Relaxed structures from a DFT study of trisilylamine adsorbed on amorphous Si3N4 with 4.3 NH2 and 4.3 NH per nm²

They can include metastable forms and reference structures, such as a clean host or a free molecule. Learned potentials proposed many of the starting structures, and made any amorphous part.

A slab (H37N47Si34), relaxed in r2SCAN+rVV10 with the first 39 atoms held:
118
Lattice="10.7284 0 0 0.5929 10.8538 0 0 0 30" pbc="T T F"
H 2.188 4.547 5
H 5.754 2.33 5.18
H 10.494 4.261 5.169
H 3.997 7.335 5.398
H 6.981 8.052 5.417
H 3.483 2.948 5.589
H 6.258 10.457 5.727
H 5.228 4.859 5.786
Si 1.007 4.577 5.898
H 1.956 8.568 6.009
H 10.335 1.802 6.179
N 3.734 6.919 6.282
Si 5.192 1.868 6.478
N 3.711 2.662 6.536
N 8.811 6.255 6.483
H 2.967 10.382 6.474
N 5.474 0.144 6.553
H 8.732 0.884 6.606
H 11.187 8.916 6.608
N 0.959 6.191 6.706
Si 7.428 7.49 6.714
N 8.138 0.096 6.828
Si 4.791 5.75 6.882
Si 2.231 7.385 6.867
N 10.335 8.554 7.019
N 1.193 3.546 7.276
Si 10.277 6.88 7.401
N 3.258 10.443 7.433
Si 10.619 2.415 7.501
N 6.178 6.616 7.522
Si 6.697 0.455 7.707
N 6.376 2.136 7.84
Si 2.889 3.427 7.774
Si 9.291 9.658 7.783
Si 8.696 4.95 7.914
N 7.897 8.588 7.904
N 9.094 3.269 7.985
N 3.942 4.813 8.137
N 2.371 7.853 8.543
Si 2.261 0.794 8.615
N 0.539 1.137 8.561
Si 3.487 9.261 8.63
Si 7.495 3.03 8.837
N 9.803 5.961 8.787
N 7.275 4.741 8.893
N 3.074 2.262 8.997
N 4.981 8.629 9.001
Si 6.64 8.918 9.041
Si 6.426 6.202 9.215
N 7.104 10.531 9.344
N 9.646 10.521 9.316
Si 3.925 5.097 9.822
N 3.426 10.56 9.807
Si 10.528 0.264 9.898
Si 1.964 7.074 10.105
N 7.04 7.589 10.098
N 5.013 6.288 10.241
N 2.302 5.349 10.284
Si 10.032 5.745 10.449
N 7.788 2.457 10.457
Si 8.425 10.339 10.511
Si 3.662 2.45 10.617
N 4.646 3.79 10.586
Si 4.702 7.946 10.617
N 0.965 9.679 10.613
N 10.523 4.11 10.822
N 11.11 7.051 10.766
N 3.034 7.998 11.142
N 4.742 1.268 11.237
N 10.49 1.356 11.268
Si 9.431 2.765 11.273
Si 4.378 10.706 11.262
Si 1.457 4.252 11.37
Si 10.637 8.576 11.429
N 8.96 8.864 11.373
Si 6.449 1.776 11.542
H 5.091 4.016 11.472
N 8.73 6.026 11.52
Si 7.917 7.511 11.547
N 2.234 2.707 11.583
N 5.266 9.28 11.586
Si 2.144 9.369 11.844
N 7.386 0.392 11.901
Si 1.276 1.404 12.227
H 8.563 5.318 12.228
N 2.943 10.837 12.315
H 5.748 9.115 12.464
H 7.843 10.668 12.719
N 6.181 2.878 12.825
H 4.114 5.738 12.847
N 8.998 3.184 12.904
N 0.861 8.814 12.88
N 1.509 4.969 12.97
H 0.997 5.843 13.025
N 7.037 7.645 13.034
H 6.921 3.449 13.206
H 6.401 6.891 13.274
H 8.551 2.423 13.404
H 9.836 3.409 13.43
H 5.407 2.729 13.453
H 0.976 8.157 13.637
H 1.144 4.332 13.673
N 0.802 1.865 13.829
H 7.628 7.816 13.839
H 10.777 1.301 14.205
Si 3.643 5.623 14.243
H 1.575 1.813 14.483
H 2.6 6.603 14.635
H 3.421 4.226 14.684
H 4.434 8.694 14.683
H 7.459 5.146 14.974
N 5.005 6.175 15.256
Si 6.24 5.126 15.835
Si 4.964 7.828 15.767
H 5.744 3.726 15.861
H 6.343 8.272 16.108
H 4.112 8.023 16.971
H 6.664 5.521 17.204

A slab (H37N47Si34), relaxed in r2SCAN+rVV10 with the first 39 atoms held:
118
Lattice="10.7284 0 0 0.5929 10.8538 0 0 0 30" pbc="T T F"
H 2.188 4.547 5
H 5.754 2.33 5.18
H 10.494 4.261 5.169
H 3.997 7.335 5.398
H 6.981 8.052 5.417
H 3.483 2.948 5.589
H 6.258 10.457 5.727
H 5.228 4.859 5.786
Si 1.007 4.577 5.898
H 1.956 8.568 6.009
H 10.335 1.802 6.179
N 3.734 6.919 6.282
Si 5.192 1.868 6.478
N 3.711 2.662 6.536
N 8.811 6.255 6.483
H 2.967 10.382 6.474
N 5.474 0.144 6.553
H 8.732 0.884 6.606
H 11.187 8.916 6.608
N 0.959 6.191 6.706
Si 7.428 7.49 6.714
N 8.138 0.096 6.828
Si 4.791 5.75 6.882
Si 2.231 7.385 6.867
N 10.335 8.554 7.019
N 1.193 3.546 7.276
Si 10.277 6.88 7.401
N 3.258 10.443 7.433
Si 10.619 2.415 7.501
N 6.178 6.616 7.522
Si 6.697 0.455 7.707
N 6.376 2.136 7.84
Si 2.889 3.427 7.774
Si 9.291 9.658 7.783
Si 8.696 4.95 7.914
N 7.897 8.588 7.904
N 9.094 3.269 7.985
N 3.942 4.813 8.137
N 2.371 7.853 8.543
Si 2.261 0.795 8.615
N 0.539 1.137 8.56
Si 3.487 9.261 8.63
Si 7.495 3.03 8.838
N 9.803 5.961 8.787
N 7.275 4.741 8.893
N 3.074 2.262 8.998
N 4.981 8.629 9.001
Si 6.64 8.917 9.042
Si 6.426 6.202 9.215
N 7.104 10.531 9.344
N 9.646 10.521 9.316
Si 3.925 5.097 9.823
N 3.426 10.56 9.807
Si 10.528 0.264 9.898
Si 1.964 7.074 10.105
N 7.041 7.588 10.098
N 5.012 6.288 10.24
N 2.302 5.349 10.284
Si 10.032 5.745 10.449
N 7.788 2.457 10.457
Si 8.425 10.339 10.511
Si 3.662 2.45 10.617
N 4.646 3.791 10.588
Si 4.702 7.946 10.617
N 0.965 9.678 10.612
N 10.523 4.109 10.822
N 11.11 7.05 10.766
N 3.034 7.998 11.142
N 4.742 1.268 11.237
N 10.491 1.355 11.268
Si 9.431 2.765 11.273
Si 4.378 10.706 11.262
Si 1.457 4.251 11.37
Si 10.637 8.576 11.429
N 8.96 8.863 11.373
Si 6.449 1.776 11.542
H 5.088 4.016 11.474
N 8.73 6.025 11.52
Si 7.917 7.51 11.547
N 2.234 2.707 11.584
N 5.266 9.28 11.586
Si 2.144 9.369 11.844
N 7.386 0.392 11.901
Si 1.277 1.404 12.227
H 8.566 5.319 12.23
N 2.943 10.837 12.315
H 5.747 9.114 12.465
H 7.843 10.668 12.719
N 6.182 2.878 12.825
H 4.102 5.738 12.845
N 8.998 3.181 12.904
N 0.86 8.814 12.88
N 1.504 4.969 12.97
H 0.991 5.843 13.021
N 7.035 7.643 13.034
H 6.921 3.449 13.206
H 6.399 6.888 13.271
H 8.548 2.42 13.402
H 9.837 3.401 13.432
H 5.408 2.728 13.454
H 0.975 8.159 13.639
H 1.133 4.332 13.671
N 0.803 1.866 13.829
H 7.625 7.812 13.84
H 10.782 1.298 14.208
Si 3.628 5.621 14.24
H 1.578 1.821 14.482
H 2.59 6.603 14.637
H 3.409 4.223 14.68
H 4.429 8.69 14.677
H 7.441 5.131 14.959
N 4.992 6.169 15.254
Si 6.228 5.119 15.829
Si 4.953 7.822 15.764
H 5.729 3.72 15.861
H 6.332 8.266 16.108
H 4.097 8.021 16.964
H 6.662 5.516 17.194

A slab (H37N47Si34), relaxed in r2SCAN+rVV10 with the first 39 atoms held:
118
Lattice="10.7284 0 0 0.5929 10.8538 0 0 0 30" pbc="T T F"
H 2.188 4.547 5
H 5.754 2.33 5.18
H 10.494 4.261 5.169
H 3.997 7.335 5.398
H 6.981 8.052 5.417
H 3.483 2.948 5.589
H 6.258 10.457 5.727
H 5.228 4.859 5.786
Si 1.007 4.577 5.898
H 1.956 8.568 6.009
H 10.335 1.802 6.179
N 3.734 6.919 6.282
Si 5.192 1.868 6.478
N 3.711 2.662 6.536
N 8.811 6.255 6.483
H 2.967 10.382 6.474
N 5.474 0.144 6.553
H 8.732 0.884 6.606
H 11.187 8.916 6.608
N 0.959 6.191 6.706
Si 7.428 7.49 6.714
N 8.138 0.096 6.828
Si 4.791 5.75 6.882
Si 2.231 7.385 6.867
N 10.335 8.554 7.019
N 1.193 3.546 7.276
Si 10.277 6.88 7.401
N 3.258 10.443 7.433
Si 10.619 2.415 7.501
N 6.178 6.616 7.522
Si 6.697 0.455 7.707
N 6.376 2.136 7.84
Si 2.889 3.427 7.774
Si 9.291 9.658 7.783
Si 8.696 4.95 7.914
N 7.897 8.588 7.904
N 9.094 3.269 7.985
N 3.942 4.813 8.137
N 2.371 7.853 8.543
Si 2.262 0.795 8.616
N 0.54 1.137 8.561
Si 3.487 9.261 8.629
Si 7.495 3.03 8.837
N 9.801 5.963 8.786
N 7.275 4.741 8.892
N 3.075 2.262 8.998
N 4.982 8.627 8.998
Si 6.64 8.918 9.041
Si 6.426 6.201 9.215
N 7.104 10.532 9.344
N 9.647 10.522 9.315
Si 3.924 5.096 9.823
N 3.427 10.56 9.807
Si 10.528 0.265 9.898
Si 1.966 7.071 10.106
N 7.039 7.589 10.1
N 5.013 6.286 10.24
N 2.301 5.347 10.286
Si 10.034 5.743 10.446
N 7.787 2.458 10.457
Si 8.426 10.34 10.51
Si 3.659 2.45 10.619
N 4.643 3.79 10.589
Si 4.705 7.945 10.615
N 0.967 9.68 10.612
N 10.522 4.106 10.81
N 11.11 7.051 10.762
N 3.037 7.997 11.142
N 4.742 1.269 11.239
N 10.488 1.355 11.27
Si 9.433 2.768 11.27
Si 4.379 10.706 11.261
Si 1.454 4.254 11.38
Si 10.639 8.576 11.425
N 8.962 8.865 11.371
Si 6.449 1.777 11.541
H 5.092 4.016 11.472
N 8.728 6.023 11.515
Si 7.922 7.511 11.546
N 2.231 2.704 11.585
N 5.269 9.28 11.582
Si 2.146 9.367 11.842
N 7.386 0.392 11.9
Si 1.276 1.402 12.227
H 8.576 5.321 12.231
N 2.945 10.834 12.315
H 5.768 9.116 12.45
H 7.845 10.669 12.719
N 6.183 2.876 12.828
N 9.002 3.187 12.905
H 4.205 5.796 12.898
N 0.862 8.809 12.878
N 1.485 4.953 12.975
H 0.975 5.827 13.045
N 7.052 7.65 13.041
H 6.923 3.446 13.209
H 6.44 6.884 13.296
H 8.565 2.417 13.402
H 9.846 3.407 13.424
H 5.409 2.722 13.455
H 0.965 8.13 13.62
H 1.13 4.3 13.667
N 0.799 1.854 13.832
H 7.641 7.859 13.837
H 10.785 1.278 14.209
Si 4.069 5.447 14.327
H 4.368 8.605 14.3
H 1.575 1.816 14.485
H 3.692 4.032 14.547
H 5.448 5.613 14.9
N 3.062 6.529 15.245
H 0.383 6.587 15.23
Si 3.643 8.145 15.509
H 2.477 9.029 15.764
H 1.462 4.592 16.046
Si 1.568 6.069 15.973
H 4.563 8.228 16.674
H 1.491 6.635 17.345

A slab (H37N47Si34), relaxed in r2SCAN+rVV10 with the first 39 atoms held:
118
Lattice="10.7284 0 0 0.5929 10.8538 0 0 0 30" pbc="T T F"
H 2.188 4.547 5
H 5.754 2.33 5.18
H 10.494 4.261 5.169
H 3.997 7.335 5.398
H 6.981 8.052 5.417
H 3.483 2.948 5.589
H 6.258 10.457 5.727
H 5.228 4.859 5.786
Si 1.007 4.577 5.898
H 1.956 8.568 6.009
H 10.335 1.802 6.179
N 3.734 6.919 6.282
Si 5.192 1.868 6.478
N 3.711 2.662 6.536
N 8.811 6.255 6.483
H 2.967 10.382 6.474
N 5.474 0.144 6.553
H 8.732 0.884 6.606
H 11.187 8.916 6.608
N 0.959 6.191 6.706
Si 7.428 7.49 6.714
N 8.138 0.096 6.828
Si 4.791 5.75 6.882
Si 2.231 7.385 6.867
N 10.335 8.554 7.019
N 1.193 3.546 7.276
Si 10.277 6.88 7.401
N 3.258 10.443 7.433
Si 10.619 2.415 7.501
N 6.178 6.616 7.522
Si 6.697 0.455 7.707
N 6.376 2.136 7.84
Si 2.889 3.427 7.774
Si 9.291 9.658 7.783
Si 8.696 4.95 7.914
N 7.897 8.588 7.904
N 9.094 3.269 7.985
N 3.942 4.813 8.137
N 2.371 7.853 8.543
Si 2.262 0.795 8.616
N 0.54 1.137 8.561
Si 3.487 9.261 8.629
Si 7.495 3.03 8.837
N 9.801 5.963 8.786
N 7.275 4.741 8.893
N 3.075 2.262 8.998
N 4.982 8.627 8.998
Si 6.64 8.918 9.041
Si 6.426 6.201 9.215
N 7.104 10.532 9.344
N 9.647 10.522 9.315
Si 3.923 5.096 9.823
N 3.427 10.56 9.807
Si 10.528 0.265 9.898
Si 1.966 7.071 10.106
N 7.039 7.589 10.1
N 5.013 6.286 10.24
N 2.301 5.347 10.287
Si 10.034 5.743 10.445
N 7.786 2.458 10.456
Si 8.426 10.34 10.51
Si 3.658 2.45 10.62
N 4.643 3.79 10.589
Si 4.705 7.945 10.615
N 0.967 9.68 10.613
N 10.521 4.106 10.809
N 11.11 7.05 10.762
N 3.037 7.997 11.142
N 4.742 1.269 11.239
N 10.486 1.355 11.27
Si 9.432 2.769 11.269
Si 4.379 10.706 11.262
Si 1.453 4.253 11.38
Si 10.639 8.575 11.425
N 8.962 8.865 11.372
Si 6.449 1.777 11.541
H 5.092 4.016 11.472
N 8.73 6.024 11.516
Si 7.922 7.511 11.547
N 2.23 2.703 11.585
N 5.269 9.28 11.582
Si 2.146 9.366 11.843
N 7.386 0.392 11.9
Si 1.275 1.401 12.228
H 8.574 5.32 12.229
N 2.945 10.834 12.316
H 5.768 9.116 12.45
H 7.845 10.669 12.719
N 6.183 2.876 12.828
N 9.001 3.192 12.903
H 4.199 5.799 12.898
N 0.863 8.807 12.878
N 1.48 4.948 12.977
N 7.051 7.65 13.04
H 0.956 5.812 13.054
H 6.922 3.447 13.208
H 6.436 6.884 13.292
H 8.568 2.424 13.405
H 9.843 3.422 13.421
H 5.408 2.723 13.454
H 0.968 8.126 13.617
H 1.138 4.285 13.668
N 0.794 1.846 13.832
H 7.64 7.853 13.838
H 10.763 1.281 14.195
Si 4.067 5.448 14.327
H 4.367 8.605 14.311
H 1.561 1.784 14.493
H 3.692 4.032 14.546
H 5.447 5.614 14.898
N 3.06 6.527 15.249
H 0.381 6.583 15.232
Si 3.642 8.141 15.518
H 2.476 9.025 15.776
H 1.46 4.587 16.045
Si 1.565 6.065 15.975
H 4.562 8.22 16.683
H 1.487 6.628 17.347
